Relaxed crystal structures

SrGaSbO5 (P-1), relaxed in r2SCAN:
{"group": "P-1", "cell": {"a": 5.825, "b": 5.699, "c": 7.369, "alpha": 102.01, "beta": 105.77, "gamma": 107.19}, "sites": [["Sr", "2i", 0.6742, 0.3446, 0.225], ["Ga", "2i", 0.3154, 0.6927, 0.263], ["Sb", "1a", 0, 0, 0], ["Sb", "1b", 0, 0, 0.5], ["O", "2i", 0.9202, 0.0611, 0.2424], ["O", "2i", 0.8877, 0.2915, 0.5862], ["O", "2i", 0.6947, 0.0841, 0.8857], ["O", "2i", 0.7694, 0.6268, 0.9223], ["O", "2i", 0.3548, 0.2538, 0.583]]}

BaGa2As2O7 (Pnma), relaxed in r2SCAN:
{"group": "Pnma", "cell": {"a": 8.712, "b": 9.806, "c": 9.475}, "sites": [["Ba", "4c", 0.1423, 0.25, 0.079], ["Ga", "8d", 0.247, 0.0839, 0.4253], ["As", "8d", 0.0339, 0.0603, 0.6933], ["O", "4c", 0.3378, 0.25, 0.4312], ["O", "8d", 0.0737, 0.0942, 0.312], ["O", "8d", 0.1125, 0.0458, 0.8646], ["O", "8d", 0.1935, 0.5002, 0.5931]]}
